Relaxed surfaces of Co2TiO4 (Fd-3m)

Miller indices refer to the conventional cell with roughly a = 8.4 Å. A slab's termination, or an adsorbate's site, needn't be the most stable one. Unless it was free, the lattice is the bulk crystal's, which may come from another functional.

A (110) slab with O2H added as an adsorbate (12 Co, 1 H, 26 O and 6 Ti atoms, net moment 35 μB), relaxed in RPBE with the first 25 atoms held:
45
Lattice="6.0189 0 0 -0.0001 8.5112 0 0 0 23.7555" pbc="T T F"
O 4.226 4.707 6.502
O 2.543 7.433 6.487
O 5.377 8.247 6.465
Co 4.196 6.543 6.666
Ti 1.024 7.665 7.366
O 2.988 1.922 7.49
Ti 4.564 0.976 7.651
Co 5.812 4.143 7.736
O 0.251 6.062 7.716
O 5.931 2.185 7.754
Co 3.105 3.859 7.752
Co 1.575 2.004 9.036
O 1.628 4.103 9.051
Co 4.667 6.246 9.119
O 1.388 8.463 9.063
O 4.499 4.177 9.247
O 4.491 8.393 9.183
O 3.11 6.362 10.539
O 0.108 1.999 10.632
O 3.024 1.995 10.636
Ti 1.677 5.201 10.585
O 0.146 6.248 10.566
Co 2.866 8.453 10.614
Ti 4.597 2.999 10.671
Co 0.049 8.353 10.657
Co 4.731 6.307 12.009
O 4.474 8.356 12.046
O 1.727 4.091 12.097
O 4.521 4.199 12.112
Co 1.622 2.023 12.215
O 1.419 8.482 12.184
O 0.309 6.085 13.327
O 5.935 2.122 13.459
Co 3.119 4.081 13.509
Ti 4.562 0.95 13.595
O 3.043 1.949 13.726
Co 0.036 4.132 13.705
Ti 1.013 7.642 13.853
O 4.389 4.712 14.709
Co 4.118 6.52 14.73
O 1.694 4.167 14.773
O 2.526 7.465 14.794
O 5.358 8.162 14.763
H 2.057 2.46 15.523
O 1.841 3.322 15.948

A (110) slab (12 Co, 24 O and 6 Ti atoms, net moment 36 μB), relaxed in RPBE with the first 25 atoms held:
42
Lattice="6.0189 0 0 -0.0001 8.5112 0 0 0 23.7555" pbc="T T F"
O 4.226 4.707 6.502
O 2.543 7.433 6.487
O 5.377 8.247 6.465
Co 4.196 6.543 6.666
Ti 1.024 7.665 7.366
O 2.988 1.922 7.49
Ti 4.564 0.976 7.651
Co 5.812 4.143 7.736
O 0.251 6.062 7.716
O 5.931 2.185 7.754
Co 3.105 3.859 7.752
Co 1.575 2.004 9.036
O 1.628 4.103 9.051
Co 4.667 6.246 9.119
O 1.388 8.463 9.063
O 4.499 4.177 9.247
O 4.491 8.393 9.183
O 3.11 6.362 10.539
O 0.108 1.999 10.632
O 3.024 1.995 10.636
Ti 1.677 5.201 10.585
O 0.146 6.248 10.566
Co 2.866 8.453 10.614
Ti 4.597 2.999 10.671
Co 0.049 8.353 10.657
O 4.546 4.298 12.014
O 1.659 4.1 12.117
Co 4.798 6.35 12.079
O 4.49 8.375 12.087
Co 1.6 2.025 12.206
O 1.413 8.494 12.211
Co 3.118 3.896 13.445
O 5.903 2.21 13.488
Co 5.841 4.201 13.544
O 0.452 6.063 13.509
Ti 4.566 0.987 13.631
O 3.017 1.962 13.777
Ti 1.061 7.687 13.908
O 4.252 4.769 14.729
Co 4.129 6.58 14.734
O 5.395 8.221 14.789
O 2.577 7.576 14.856
